Relaxed structures from a DFT study of one H2O molecule in amorphous silicon oxycarbide with 9% C and no H (modelled as Si42C10O64)

They can include metastable forms, forms that only their symmetry keeps from distorting, and reference structures, such as a clean host or a free molecule. Many lattices were held, and may come from another functional. Learned potentials proposed many of the starting structures, and made any amorphous part.

A cell of the film with one added H2O (10 C, 2 H, 65 O and 42 Si atoms), relaxed in r2SCAN+rVV10:
119
Lattice="11.5211 0.0333 0.2848 0.0338 11.5168 0.5109 0.2905 0.5199 11.7174" pbc="T T T"
O 0.262 8.833 0.474
Si 11.062 0.728 0.599
Si 7.922 7.418 0.641
O 4.874 2.643 0.865
C 4.295 5.511 0.871
O 9.723 1.331 1.32
O 1.62 4.455 1.415
O 11.357 6.434 1.441
Si 0.409 3.33 1.495
O 6.977 4.51 1.462
O 2.714 1.25 1.598
Si 9.971 5.595 1.605
O 6.613 7.094 1.552
O 8.787 8.422 1.6
O 10.465 4.095 1.949
Si 5.895 5.695 1.855
Si 0.536 9.291 1.996
Si 3.984 2.136 2.113
Si 2.948 5.118 2.141
C 0.264 11.119 2.176
O 7.406 1.391 2.344
Si 1.485 0.654 2.526
O 1.993 8.847 2.53
Si 8.92 1.033 2.669
O 9.264 6.246 2.91
O 4.873 1.12 3.011
C 0.752 2.315 3.081
O 2.594 6.436 3.064
Si 9.21 7.878 3.096
C 3.576 3.66 3.163
O 5.565 5.592 3.438
Si 6.327 1.594 3.516
C 10.765 8.681 3.615
O 9.071 10.972 3.592
Si 2.478 7.916 3.769
Si 10.584 10.486 3.84
O 6.312 3.15 3.866
O 9.549 1.742 3.988
Si 2.088 3.194 4.099
Si 5.109 4.177 4.11
O 2.185 11.201 4.184
O 8.11 8.052 4.265
O 3.913 8.533 4.262
Si 10.893 2.362 4.625
O 1.398 4.557 4.683
O 6.813 0.798 4.798
O 10.432 3.853 5.104
O 2.552 2.19 5.304
Si 11.198 8.004 5.335
C 1.43 8.42 5.333
Si 1.358 10.337 5.312
O 11.308 10.827 5.266
O 11.004 6.389 5.43
O 5.067 4.299 5.721
Si 11.499 4.89 5.717
O 3.618 6.457 5.686
O 5.911 7.699 5.668
Si 4.342 7.938 5.709
Si 7.392 8.28 5.673
O 7.352 9.86 5.948
O 11.56 1.704 5.994
Si 1.549 1.349 6.263
O 4.971 10.889 6.423
Si 6.569 11.189 6.389
Si 4.176 5.256 6.634
O 10.338 8.624 6.605
O 8.097 7.55 6.944
C 1.929 11.054 6.883
O 0.268 4.549 7.001
O 2.96 4.394 7.203
Si 1.872 8.044 7.194
C 3.682 8.607 7.37
Si 3.709 10.544 7.388
O 1.832 1.753 7.815
O 5.014 6.028 7.789
O 1.655 6.55 7.809
Si 9.262 8.315 7.796
O 7.208 11.719 7.766
Si 1.579 4.919 7.876
H 8.001 5.809 8.088
O 0.873 8.941 8.177
Si 0.909 10.545 8.388
Si 4.638 7.44 8.531
O 8.693 9.656 8.511
O 3.965 11.557 8.688
O 8.002 5.146 8.796
Si 2.646 0.782 8.877
H 7.08 4.871 8.889
O 9.766 7.294 8.931
O 11.044 11.408 8.882
O 6.006 8.158 9.028
Si 7.828 10.941 9.037
O 1.581 4.176 9.294
O 10.455 2.411 9.509
Si 10.289 0.785 9.552
O 1.757 10.986 9.722
O 3.865 6.93 9.862
O 6.51 10.546 9.924
O 8.763 11.91 9.92
O 10.75 5.052 10.034
O 2.837 1.77 10.118
Si 10.275 6.586 10.296
Si 6.231 9.031 10.389
Si 2.188 3.247 10.481
Si 10.517 3.572 10.673
O 11.625 7.455 10.659
O 3.563 4.088 10.839
O 6.428 4.698 10.869
O 7.654 8.644 11.037
O 8.986 3.695 11.337
Si 3.982 7.376 11.427
O 4.959 8.714 11.367
C 0.577 2.945 11.537
O 10.93 11.903 11.519
Si 4.948 4.461 11.615
Si 7.929 4.899 11.661
Si 0.839 7.82 11.742
C 9.135 6.421 11.793
O 2.439 7.669 11.805

A cell of the film with one added H2O (10 C, 2 H, 65 O and 42 Si atoms), relaxed in r2SCAN+rVV10:
119
Lattice="11.5211 0.0333 0.2848 0.0338 11.5168 0.5109 0.2905 0.5199 11.7174" pbc="T T T"
O 0.254 8.829 0.472
Si 11.064 0.722 0.599
Si 7.92 7.413 0.647
O 4.884 2.646 0.837
C 4.299 5.513 0.86
O 9.726 1.33 1.32
O 1.615 4.454 1.407
O 11.357 6.428 1.433
Si 0.411 3.324 1.494
O 6.961 4.504 1.491
O 2.722 1.243 1.588
Si 9.975 5.591 1.617
O 6.616 7.094 1.563
O 8.796 8.416 1.593
Si 5.88 5.704 1.863
O 10.465 4.089 1.952
Si 0.533 9.284 1.997
Si 3.994 2.137 2.089
Si 2.946 5.112 2.129
C 0.266 11.114 2.174
O 7.414 1.39 2.35
Si 1.494 0.647 2.519
O 1.989 8.834 2.527
Si 8.927 1.027 2.672
O 9.267 6.247 2.916
O 4.884 1.125 2.992
C 0.759 2.307 3.073
C 3.578 3.655 3.143
O 2.586 6.424 3.057
Si 9.211 7.88 3.096
O 5.543 5.606 3.442
Si 6.329 1.607 3.513
C 10.765 8.677 3.62
O 9.074 10.967 3.589
O 6.313 3.167 3.841
Si 2.469 7.901 3.768
Si 10.587 10.481 3.843
O 9.558 1.73 3.991
Si 2.098 3.186 4.089
Si 5.1 4.181 4.104
O 8.102 8.068 4.247
O 2.186 11.191 4.178
O 3.902 8.511 4.261
Si 10.904 2.354 4.622
O 1.402 4.543 4.677
O 6.8 0.834 4.817
O 10.437 3.843 5.098
O 2.568 2.179 5.287
Si 11.196 7.993 5.346
C 1.427 8.413 5.336
Si 1.361 10.33 5.312
O 11.308 10.819 5.272
O 11.011 6.377 5.407
O 5.906 7.722 5.644
O 5.063 4.276 5.709
Si 11.505 4.882 5.708
O 3.632 6.427 5.705
Si 4.334 7.913 5.708
Si 7.385 8.297 5.657
O 7.359 9.883 5.924
O 11.575 1.702 5.991
Si 1.566 1.348 6.256
O 4.967 10.886 6.407
Si 6.561 11.195 6.379
O 10.346 8.582 6.637
Si 4.201 5.22 6.665
O 8.072 7.564 6.922
C 1.935 11.052 6.879
O 0.261 4.55 6.996
O 2.945 4.393 7.199
Si 1.873 8.041 7.199
C 3.682 8.603 7.367
Si 3.711 10.539 7.381
O 1.848 1.76 7.805
O 5.029 6.036 7.792
O 1.638 6.553 7.816
Si 9.229 8.28 7.799
O 7.181 11.717 7.776
Si 1.575 4.921 7.87
H 5.839 2.341 8.084
O 0.881 8.945 8.186
Si 0.924 10.549 8.389
O 5.406 3.108 8.486
Si 4.647 7.441 8.524
O 8.69 9.646 8.509
O 3.983 11.564 8.673
Si 2.67 0.798 8.869
H 6.115 3.597 8.93
O 11.055 11.41 8.883
O 9.676 7.245 8.957
O 6.002 8.18 9.027
Si 7.829 10.929 9.035
O 1.559 4.184 9.296
Si 10.294 0.781 9.548
O 10.448 2.411 9.512
O 1.778 10.999 9.715
O 3.871 6.936 9.858
O 6.523 10.553 9.946
O 8.766 11.918 9.897
O 10.704 5.041 10.017
O 2.829 1.774 10.124
Si 10.263 6.582 10.309
Si 6.228 9.035 10.396
Si 2.193 3.255 10.47
Si 10.527 3.562 10.686
O 11.609 7.454 10.653
O 3.548 4.112 10.848
O 6.466 4.716 10.853
O 7.648 8.629 11.039
O 8.978 3.689 11.334
Si 3.98 7.38 11.421
O 4.955 8.722 11.373
C 0.577 2.945 11.534
O 10.924 11.901 11.519
Si 4.958 4.467 11.589
Si 7.93 4.885 11.715
Si 0.835 7.82 11.735
C 9.129 6.407 11.808
O 2.433 7.667 11.792

A cell of the film with one added H2O (10 C, 2 H, 65 O and 42 Si atoms), relaxed in r2SCAN+rVV10:
119
Lattice="11.5211 0.0333 0.2848 0.0338 11.5168 0.5109 0.2905 0.5199 11.7174" pbc="T T T"
O 0.242 8.833 0.467
Si 11.055 0.724 0.591
Si 7.909 7.412 0.646
O 4.869 2.658 0.839
C 4.289 5.521 0.857
O 9.718 1.333 1.31
O 1.611 4.456 1.391
O 11.351 6.432 1.425
Si 0.406 3.325 1.485
O 6.963 4.514 1.496
O 2.705 1.256 1.575
Si 9.971 5.592 1.607
O 6.604 7.103 1.575
O 8.769 8.423 1.603
O 10.461 4.091 1.941
Si 5.873 5.703 1.864
Si 0.522 9.292 1.99
Si 3.976 2.149 2.087
Si 2.936 5.117 2.123
C 0.257 11.119 2.167
O 7.4 1.415 2.331
Si 1.483 0.655 2.511
O 1.979 8.841 2.518
Si 8.905 1.032 2.656
H 6.582 9.418 2.836
O 9.269 6.246 2.91
O 4.841 1.14 3.006
O 2.569 6.432 3.048
C 0.748 2.313 3.068
C 3.562 3.666 3.141
Si 9.213 7.876 3.096
O 6.069 10.134 3.235
H 5.161 9.795 3.29
O 5.535 5.599 3.443
Si 6.309 1.576 3.499
C 10.759 8.684 3.616
O 9.062 10.971 3.571
O 6.289 3.143 3.844
Si 2.44 7.903 3.763
Si 10.573 10.49 3.834
O 9.548 1.732 3.975
Si 2.084 3.194 4.084
Si 5.093 4.169 4.1
O 8.099 8.057 4.245
O 3.876 8.539 4.245
O 2.178 11.195 4.167
Si 10.887 2.358 4.612
O 1.391 4.553 4.673
O 6.807 0.829 4.806
O 10.426 3.849 5.092
O 2.551 2.191 5.287
Si 11.18 8.001 5.346
C 1.412 8.421 5.331
Si 1.348 10.339 5.303
O 11.297 10.827 5.262
O 11 6.384 5.407
O 5.891 7.753 5.622
O 5.042 4.293 5.708
Si 11.492 4.887 5.704
O 3.609 6.466 5.666
Si 4.324 7.95 5.699
Si 7.381 8.308 5.653
O 11.558 1.706 5.981
O 7.401 9.88 5.963
Si 1.548 1.353 6.248
O 4.976 10.871 6.399
Si 6.574 11.191 6.367
Si 4.17 5.266 6.621
O 10.328 8.587 6.635
O 8.058 7.551 6.914
C 1.926 11.059 6.87
O 0.259 4.552 6.991
O 2.952 4.41 7.201
Si 1.861 8.053 7.192
C 3.67 8.615 7.36
Si 3.711 10.55 7.369
O 1.831 1.763 7.799
O 5.007 6.052 7.761
O 1.634 6.56 7.804
Si 9.208 8.277 7.796
O 7.19 11.71 7.764
Si 1.569 4.929 7.866
O 0.868 8.95 8.178
Si 0.91 10.555 8.379
Si 4.637 7.45 8.516
O 8.681 9.634 8.526
O 3.967 11.569 8.664
Si 2.651 0.795 8.858
O 9.667 7.236 8.946
O 11.046 11.419 8.872
O 5.993 8.181 9.022
Si 7.82 10.933 9.028
O 1.56 4.192 9.291
Si 10.281 0.784 9.543
O 10.439 2.414 9.51
O 1.762 11 9.71
O 3.862 6.939 9.848
O 6.512 10.555 9.94
O 8.76 11.908 9.903
O 10.703 5.045 10.019
O 2.84 1.786 10.099
Si 10.253 6.584 10.302
Si 6.218 9.04 10.389
Si 2.192 3.26 10.464
O 11.598 7.461 10.645
Si 10.516 3.565 10.682
O 3.57 4.106 10.809
O 6.46 4.734 10.865
O 7.632 8.626 11.043
O 8.975 3.696 11.339
Si 3.972 7.384 11.412
O 4.944 8.726 11.367
C 0.575 2.945 11.527
O 10.923 11.902 11.51
Si 4.96 4.477 11.585
Si 7.92 4.887 11.713
Si 0.826 7.825 11.726
C 9.122 6.412 11.805
O 2.424 7.673 11.781

A cell of the film with one added H2O (10 C, 2 H, 65 O and 42 Si atoms), relaxed in r2SCAN+rVV10:
119
Lattice="11.5211 0.0333 0.2848 0.0338 11.5168 0.5109 0.2905 0.5199 11.7174" pbc="T T T"
O 0.232 8.827 0.461
Si 11.058 0.748 0.607
Si 7.92 7.398 0.651
O 4.844 2.642 0.808
C 4.278 5.521 0.872
O 9.736 1.357 1.353
O 1.606 4.449 1.421
O 11.352 6.423 1.427
Si 0.391 3.332 1.524
O 6.94 4.505 1.511
O 2.741 1.224 1.586
Si 9.97 5.591 1.629
O 6.604 7.096 1.558
O 8.783 8.424 1.582
Si 5.864 5.711 1.873
O 10.454 4.1 2.015
Si 0.521 9.292 1.98
Si 3.994 2.151 2.098
Si 2.931 5.117 2.141
C 0.266 11.124 2.166
O 7.434 1.434 2.379
Si 1.497 0.645 2.521
O 1.98 8.839 2.501
Si 8.94 1.044 2.704
O 9.258 6.263 2.915
O 4.906 1.145 2.985
C 0.773 2.298 3.093
O 2.561 6.432 3.057
Si 9.204 7.895 3.087
C 3.578 3.66 3.152
Si 6.341 1.628 3.537
O 5.529 5.617 3.454
C 10.758 8.689 3.61
O 9.068 10.972 3.578
Si 2.453 7.917 3.754
Si 10.582 10.491 3.837
O 6.313 3.184 3.88
O 9.589 1.699 4.04
Si 2.109 3.175 4.114
Si 5.093 4.192 4.12
O 8.09 8.071 4.233
O 3.892 8.525 4.232
O 2.188 11.183 4.169
Si 10.936 2.332 4.671
O 1.412 4.538 4.69
O 6.815 0.84 4.83
O 10.449 3.827 5.111
O 2.602 2.192 5.32
Si 11.189 7.995 5.332
C 1.414 8.429 5.317
Si 1.347 10.344 5.307
O 11.297 10.841 5.265
O 11.014 6.376 5.378
O 5.896 7.733 5.627
Si 7.381 8.297 5.645
O 5.032 4.285 5.729
Si 11.505 4.885 5.703
O 3.612 6.447 5.662
Si 4.326 7.932 5.68
O 7.384 9.883 5.908
O 11.633 1.722 6.045
Si 1.633 1.349 6.326
O 4.966 10.834 6.296
Si 6.552 11.176 6.36
Si 4.159 5.261 6.639
O 10.335 8.572 6.627
O 8.061 7.557 6.911
C 1.945 11.046 6.862
O 0.25 4.575 6.996
O 2.94 4.414 7.229
Si 1.862 8.075 7.177
C 3.677 8.608 7.335
Si 3.717 10.537 7.304
O 5.003 6.048 7.772
O 1.633 6.585 7.784
Si 9.22 8.268 7.79
O 7.128 11.66 7.787
O 1.974 1.666 7.874
Si 1.556 4.963 7.868
O 0.873 8.963 8.171
Si 0.974 10.568 8.402
Si 4.63 7.459 8.502
O 8.675 9.627 8.514
O 4.051 11.555 8.55
O 11.103 11.424 8.914
Si 2.838 0.693 9.025
O 9.66 7.241 8.955
O 5.997 8.192 8.997
Si 7.828 10.917 9.032
O 1.512 4.286 9.315
O 10.427 2.416 9.525
Si 10.303 0.785 9.553
O 1.856 10.924 9.729
O 3.866 6.96 9.846
O 8.777 11.901 9.881
O 10.642 5.032 10.005
O 6.531 10.538 10.002
O 2.712 1.873 10.14
Si 10.24 6.575 10.309
Si 6.247 8.984 10.39
Si 2.129 3.339 10.474
O 11.596 7.436 10.646
H 5.03 11.358 10.616
Si 10.483 3.566 10.699
O 3.539 4.158 10.81
O 6.444 4.743 10.874
O 4.119 11.509 10.949
O 7.67 8.583 11.015
H 4.104 0.547 11.234
O 8.943 3.678 11.361
Si 3.968 7.378 11.417
O 4.986 8.688 11.379
O 10.911 11.917 11.537
C 0.538 2.991 11.551
Si 4.936 4.493 11.585
Si 7.904 4.884 11.73
Si 0.822 7.818 11.725
C 9.123 6.394 11.823
O 2.423 7.674 11.78

A cell of the film with one added H2O (10 C, 2 H, 65 O and 42 Si atoms), relaxed in r2SCAN+rVV10:
119
Lattice="11.5211 0.0333 0.2848 0.0338 11.5168 0.5109 0.2905 0.5199 11.7174" pbc="T T T"
O 0.205 8.859 0.518
Si 11.02 0.75 0.641
Si 7.874 7.436 0.697
O 4.834 2.683 0.889
C 4.253 5.546 0.908
O 9.682 1.358 1.358
O 1.577 4.481 1.442
Si 0.372 3.351 1.536
O 6.927 4.54 1.548
O 11.316 6.458 1.477
O 2.672 1.281 1.627
O 6.569 7.129 1.627
Si 9.935 5.618 1.659
O 8.734 8.449 1.651
Si 5.838 5.729 1.916
O 10.427 4.117 1.995
Si 0.486 9.318 2.04
Si 3.942 2.175 2.139
Si 2.901 5.143 2.174
C 0.222 11.145 2.218
O 7.366 1.444 2.384
Si 1.449 0.681 2.562
O 1.943 8.867 2.569
Si 8.87 1.058 2.706
H 6.515 9.431 2.93
O 9.233 6.273 2.962
O 4.808 1.166 3.057
C 0.714 2.339 3.119
O 2.534 6.458 3.099
Si 9.176 7.904 3.146
C 3.528 3.693 3.192
H 5.112 9.911 3.335
O 6.042 10.182 3.313
O 5.5 5.625 3.494
Si 6.276 1.603 3.553
O 9.027 10.997 3.621
C 10.722 8.71 3.667
Si 2.405 7.929 3.814
O 6.253 3.17 3.896
Si 10.538 10.517 3.885
O 9.516 1.757 4.025
Si 2.049 3.22 4.135
Si 5.058 4.196 4.152
O 2.144 11.22 4.217
O 8.059 8.088 4.292
O 3.84 8.564 4.295
Si 10.854 2.384 4.662
O 1.357 4.578 4.725
O 6.773 0.858 4.862
O 10.391 3.874 5.142
O 2.518 2.217 5.337
O 11.262 10.854 5.313
Si 11.144 8.027 5.397
C 1.376 8.447 5.381
Si 1.314 10.365 5.353
O 10.965 6.41 5.457
O 3.575 6.492 5.716
O 5.857 7.781 5.676
Si 4.289 7.977 5.748
Si 7.347 8.336 5.705
O 5.007 4.319 5.761
Si 11.457 4.913 5.754
O 11.525 1.733 6.032
O 7.37 9.906 6.019
Si 1.514 1.379 6.298
O 4.942 10.896 6.449
Si 6.54 11.216 6.419
Si 4.135 5.293 6.672
O 10.293 8.613 6.686
C 1.892 11.085 6.92
O 0.223 4.579 7.042
O 8.025 7.576 6.963
Si 1.826 8.079 7.242
O 2.916 4.436 7.25
C 3.633 8.641 7.409
Si 3.676 10.576 7.419
O 1.798 1.789 7.849
O 4.97 6.079 7.814
Si 9.174 8.302 7.847
O 7.152 11.734 7.819
Si 1.534 4.955 7.916
O 1.6 6.586 7.854
O 0.832 8.977 8.228
Si 0.875 10.581 8.428
Si 4.6 7.478 8.566
O 8.645 9.658 8.579
O 3.933 11.593 8.715
Si 2.617 0.82 8.908
O 11.012 11.447 8.921
O 9.632 7.261 8.997
O 5.954 8.213 9.07
Si 7.786 10.958 9.082
O 1.525 4.218 9.341
Si 10.248 0.81 9.593
O 10.404 2.44 9.56
O 1.728 11.025 9.76
O 3.826 6.968 9.899
O 6.48 10.581 9.998
O 8.727 11.933 9.954
O 2.805 1.811 10.149
O 10.668 5.07 10.07
Si 10.218 6.609 10.354
Si 6.182 9.065 10.44
Si 2.157 3.286 10.515
Si 10.481 3.59 10.733
O 11.563 7.487 10.696
O 3.536 4.132 10.859
O 6.426 4.759 10.916
O 7.595 8.644 11.091
O 8.94 3.721 11.39
O 4.908 8.752 11.419
Si 3.936 7.41 11.463
C 0.54 2.971 11.578
Si 4.926 4.503 11.636
O 10.891 11.928 11.56
Si 7.886 4.913 11.764
O 2.389 7.7 11.833
Si 0.79 7.851 11.778
C 9.088 6.437 11.858

A cell of the film with one added H2O (10 C, 2 H, 65 O and 42 Si atoms), relaxed in r2SCAN+rVV10:
119
Lattice="11.5211 0.0333 0.2848 0.0338 11.5168 0.5109 0.2905 0.5199 11.7174" pbc="T T T"
O 0.245 8.821 0.456
Si 11.082 0.731 0.603
Si 7.907 7.411 0.619
O 4.847 2.657 0.831
C 4.294 5.529 0.854
O 9.698 1.323 1.27
O 1.621 4.453 1.404
O 11.354 6.416 1.409
Si 0.407 3.337 1.468
O 6.964 4.479 1.489
O 2.693 1.234 1.611
Si 9.966 5.583 1.576
O 6.617 7.075 1.552
O 8.797 8.396 1.57
O 10.453 4.08 1.906
Si 5.887 5.684 1.857
Si 0.516 9.28 1.979
Si 3.962 2.153 2.081
Si 2.945 5.128 2.129
C 0.235 11.111 2.178
O 7.365 1.334 2.391
Si 1.423 0.672 2.505
O 1.976 8.853 2.51
Si 8.902 1.008 2.62
O 9.268 6.214 2.885
O 4.849 1.117 2.97
O 2.571 6.44 3.048
C 0.711 2.322 3.053
Si 9.208 7.844 3.066
C 3.563 3.653 3.159
O 5.571 5.553 3.44
O 9.037 10.946 3.509
Si 6.296 1.542 3.56
C 10.749 8.659 3.595
Si 2.453 7.922 3.756
Si 10.534 10.454 3.809
O 9.498 1.723 3.949
O 6.299 3.086 3.934
Si 2.055 3.186 4.083
Si 5.104 4.149 4.125
O 8.097 7.988 4.215
O 3.886 8.547 4.225
O 2.071 11.197 4.193
Si 10.835 2.365 4.588
O 1.364 4.549 4.653
O 6.516 0.627 4.861
H 3.295 11.351 4.9
O 10.385 3.857 5.061
H 4.913 11.442 5.232
O 2.465 2.152 5.275
Si 11.177 7.973 5.326
C 1.395 8.416 5.317
O 11.198 10.813 5.253
O 10.97 6.366 5.372
Si 1.219 10.313 5.363
O 3.685 6.461 5.614
O 5.929 7.924 5.624
Si 7.465 8.322 5.642
O 4.038 11.203 5.583
O 5.061 4.277 5.729
Si 11.464 4.878 5.686
Si 4.348 7.97 5.677
O 7.734 9.903 5.864
O 11.461 1.703 5.957
Si 1.437 1.326 6.246
Si 4.178 5.272 6.613
O 10.355 8.549 6.636
Si 6.896 11.092 6.557
O 8.076 7.53 6.913
C 1.822 11.049 6.879
O 0.24 4.55 6.971
O 2.942 4.408 7.148
Si 1.874 8.067 7.183
O 5.563 10.459 7.157
Si 3.877 10.602 7.239
C 3.665 8.632 7.309
O 7.728 11.788 7.749
O 1.689 1.801 7.782
Si 1.565 4.931 7.828
O 4.996 6.058 7.76
O 1.648 6.554 7.75
Si 9.246 8.221 7.799
O 0.892 8.918 8.217
Si 0.933 10.529 8.392
O 3.94 11.773 8.449
Si 4.634 7.481 8.487
O 8.753 9.55 8.591
Si 2.633 0.854 8.757
O 9.703 7.145 8.91
O 11.048 11.361 8.93
O 6.013 8.145 9.018
Si 7.977 10.9 9.093
O 1.569 4.222 9.267
O 10.43 2.364 9.545
Si 10.339 0.731 9.609
O 1.841 11.014 9.676
O 3.847 6.978 9.825
O 6.557 10.563 9.839
O 2.851 1.826 10.016
O 10.713 5.004 10.031
O 8.831 11.784 10.126
Si 10.268 6.546 10.294
Si 6.231 9.06 10.34
Si 2.194 3.276 10.428
O 11.607 7.431 10.638
Si 10.508 3.534 10.694
O 3.562 4.123 10.806
O 6.453 4.726 10.858
O 7.631 8.664 11.038
O 8.963 3.678 11.337
O 4.956 8.755 11.332
Si 3.983 7.409 11.391
C 0.591 2.945 11.523
O 11.054 11.87 11.538
Si 4.952 4.487 11.577
Si 7.916 4.877 11.699
Si 0.834 7.813 11.715
C 9.114 6.402 11.778
O 2.434 7.672 11.785

A cell of the film with one added H2O (10 C, 2 H, 65 O and 42 Si atoms), relaxed in r2SCAN+rVV10:
119
Lattice="12.1767 0.158 0.2167 0.1586 11.6059 -0.4266 0.2166 -0.4225 12.1184" pbc="T T T"
Si 0.817 10.445 -0.286
Si 2.361 4.037 0.13
O 7.198 9.452 0.195
Si 4.464 6.002 0.274
C 4.893 7.823 0.531
C 3.705 2.786 0.562
Si 3.102 8.571 0.645
Si 11.925 4.826 0.832
Si 5.433 3.288 0.925
O 3.458 0.134 1.038
O 6.428 1.975 1.031
O 10.746 5.9 1.013
C 11.374 3.054 1.121
C 1.681 7.426 1.108
Si 9.438 2.863 1.214
O 0.539 10.089 1.284
C 8.329 4.493 1.391
Si 7.698 9.876 1.647
O 7.543 11.442 1.636
C 1.276 4.508 1.675
Si 3.137 1.535 1.797
O 3.796 5.73 1.821
O 3.138 9.614 1.889
Si 9.536 5.669 2.01
Si 0.57 8.618 1.987
O 9.244 9.7 2.085
O 1.575 1.726 2.202
O 11.273 8.153 2.21
Si 7.263 1.386 2.32
Si 2.213 6.021 2.275
Si 5.732 7.734 2.312
Si 0.487 2.93 2.405
O 5.704 3.867 2.45
O 8.922 7.098 2.382
O 8.759 2.025 2.472
H 11.862 11.655 2.519
O 6.391 6.296 2.597
O 6.886 8.85 2.586
Si 7.001 4.789 2.728
Si 9.808 8.381 2.798
O 5.229 10.838 2.973
H 10.293 0.694 3.128
O 3.933 1.566 3.211
Si 4.054 9.736 3.196
O 11.238 0.833 3.283
O 10.191 4.947 3.321
O 4.625 8.224 3.422
O 0.937 8.829 3.552
O 6.489 1.482 3.755
O 2.024 6.511 3.849
Si 5.077 0.747 4.014
O 12.288 3.229 4.2
O 7.717 4.541 4.175
O 9.797 8.409 4.406
O 3.152 10.32 4.371
Si 9.281 4.611 4.636
Si 1.139 7.662 4.662
O 9.851 3.222 5.245
O 11.908 7.111 5.271
Si 10.316 7.341 5.507
Si 3.488 11.398 5.538
O 4.718 0.557 5.596
Si 11.447 2.99 5.57
O 9.523 5.916 5.563
O 2.177 0.914 5.968
O 1.715 8.42 5.993
O 11.787 1.6 6.348
O 11.779 4.147 6.669
O 9.98 8.017 6.915
O 3.361 10.445 6.858
O 0.825 10.898 6.927
Si 0.892 0.88 6.96
Si 1.915 9.666 7.047
Si 11.137 4.527 8.113
O 1.341 1.82 8.21
O 11.292 6.131 8.238
O 9.582 4.015 8.253
Si 10.341 7.424 8.363
O 1.863 9.054 8.536
O 2.349 4.343 8.804
O 7.042 3.336 9.128
O 11.045 8.693 9.072
Si 1.324 3.109 9.227
O 4.955 4.915 9.163
O 9.022 6.905 9.154
O 3.362 6.966 9.214
Si 8.655 3.254 9.349
O 11.981 3.83 9.297
O 9.135 1.701 9.452
Si 3.43 5.341 9.539
Si 2.321 8.126 9.761
O 4.649 2.458 9.964
Si 5.699 3.717 9.977
O 9.886 10.931 10.089
O 6.875 7.857 10.226
O 1.149 7.174 10.394
Si 10.574 9.49 10.393
O 3.619 0.139 10.598
Si 8.414 7.409 10.561
Si 9.889 0.929 10.659
O 11.471 1.298 10.664
O 8.856 3.962 10.793
Si 3.552 1.726 10.932
C 1.808 2.458 10.916
O 5.32 9.827 11.05
O 9.502 8.504 11.098
C 2.672 9.205 11.279
O 11.885 9.7 11.283
Si 3.907 10.57 11.281
O 0.507 4.942 11.353
C 3.178 5.2 11.365
Si 6.12 8.506 11.513
Si 0.361 1.47 11.639
Si 1.573 6.157 11.593
O 8.233 6.27 11.703
C 6.053 4.263 11.791
Si 7.902 4.684 11.908
O 0.955 0.021 12.113
O 9.278 1.478 12.061

A cell of the film with one added H2O (10 C, 2 H, 65 O and 42 Si atoms), relaxed in r2SCAN+rVV10:
119
Lattice="12.1767 0.158 0.2167 0.1586 11.6059 -0.4266 0.2166 -0.4225 12.1184" pbc="T T T"
Si 0.805 10.432 -0.28
Si 2.365 4.041 0.131
O 7.167 9.574 0.149
Si 4.48 6.019 0.245
C 4.912 7.842 0.505
C 3.709 2.779 0.565
Si 3.104 8.569 0.671
Si 11.928 4.816 0.828
Si 5.44 3.276 0.925
O 3.49 0.121 1.02
O 10.724 5.866 0.988
O 6.444 1.973 1.087
C 11.387 3.029 1.129
Si 9.447 2.847 1.226
C 1.719 7.397 1.171
O 0.512 10.044 1.262
C 8.324 4.476 1.386
Si 7.729 9.882 1.607
C 1.27 4.512 1.674
O 7.597 11.443 1.738
Si 3.148 1.51 1.788
O 3.846 5.752 1.784
O 3.166 9.624 1.907
Si 9.54 5.64 2.013
Si 0.577 8.603 2.003
O 9.282 9.633 1.966
O 1.586 1.71 2.2
Si 5.756 7.732 2.272
O 11.299 8.077 2.257
Si 7.296 1.389 2.377
Si 0.529 2.944 2.389
Si 2.287 5.941 2.391
O 8.933 7.059 2.417
O 8.782 2.045 2.503
O 5.677 3.878 2.468
O 6.921 8.834 2.525
O 6.403 6.29 2.574
Si 7.007 4.788 2.713
Si 9.818 8.362 2.777
O 5.266 10.819 3.016
O 3.955 1.533 3.197
Si 4.086 9.716 3.213
O 10.195 4.898 3.315
O 4.668 8.204 3.407
H 4.056 4.157 3.474
O 0.907 8.899 3.569
O 3.131 4.351 3.73
O 6.489 1.501 3.798
O 1.99 6.592 3.909
Si 5.089 0.733 4.032
O 12.207 3.075 4.161
O 7.704 4.539 4.168
O 9.751 8.458 4.387
O 3.191 10.268 4.409
Si 9.268 4.617 4.632
H 3.12 4.612 4.661
Si 1.091 7.74 4.683
O 9.819 3.24 5.284
O 11.86 7.183 5.288
O 9.501 5.944 5.523
Si 10.263 7.389 5.494
Si 3.465 11.388 5.548
O 4.682 0.575 5.608
Si 11.411 2.976 5.577
O 2.123 0.878 5.94
O 1.667 8.469 6.028
O 11.742 1.586 6.36
O 11.797 4.144 6.645
O 9.893 8.026 6.914
O 3.323 10.478 6.896
Si 0.863 0.88 6.968
O 0.785 10.919 6.985
Si 1.881 9.693 7.096
Si 11.142 4.538 8.089
O 1.337 1.848 8.186
O 9.592 4.012 8.237
O 11.281 6.145 8.179
Si 10.314 7.424 8.344
O 1.843 9.06 8.574
O 2.357 4.346 8.793
O 7.048 3.344 9.121
O 11.02 8.691 9.05
Si 1.324 3.123 9.224
O 4.954 4.917 9.165
O 9.03 6.869 9.168
O 3.348 6.967 9.215
Si 8.663 3.262 9.342
O 11.987 3.858 9.283
O 9.137 1.71 9.456
Si 3.426 5.345 9.544
Si 2.311 8.122 9.79
O 4.655 2.456 9.967
Si 5.705 3.718 9.976
O 9.872 10.933 10.078
O 6.89 7.855 10.221
O 1.151 7.168 10.438
Si 10.567 9.492 10.378
O 3.591 0.143 10.586
Si 8.421 7.398 10.564
Si 9.888 0.927 10.66
O 11.472 1.295 10.66
O 8.866 3.979 10.781
Si 3.549 1.727 10.928
C 1.808 2.462 10.912
O 5.295 9.819 10.958
O 9.499 8.503 11.092
O 11.89 9.714 11.239
C 2.668 9.198 11.297
Si 3.895 10.562 11.257
O 0.524 4.941 11.363
C 3.186 5.197 11.365
Si 6.119 8.537 11.481
Si 0.367 1.456 11.635
Si 1.59 6.158 11.645
O 8.23 6.276 11.723
C 6.064 4.256 11.788
Si 7.91 4.684 11.905
O 0.963 0.011 12.112
O 9.281 1.472 12.067
